Relaxed surfaces of NbS2 (R-3m)

Miller indices refer to the conventional cell with roughly a = 3.3 Å, c = 35.8 Å. A slab's termination, or an adsorbate's site, needn't be the most stable one. Unless it was free, the lattice is the bulk crystal's, which may come from another functional.

A (0001) slab (2 Nb and 4 S atoms), relaxed in r2SCAN+rVV10:
6
Lattice="3.3737 0 0 -1.6868 2.9217 0 0 0 23.7618" pbc="T T F"
S 0 0 7.388
Nb 0 1.948 8.918
S 1.687 0.974 10.442
S 0 0 13.32
Nb 0 1.948 14.843
S 1.687 0.974 16.374

A (0001) slab (2 Nb and 4 S atoms), relaxed in r2SCAN+rVV10:
6
Lattice="3.3737 0 0 -1.6868 2.9217 0 0 0 23.9218" pbc="T T F"
S 0 0 7.387
Nb 0 1.948 8.916
S 1.687 0.974 10.442
S 0 1.948 13.48
Nb 1.687 0.974 15.005
S 0 0 16.534
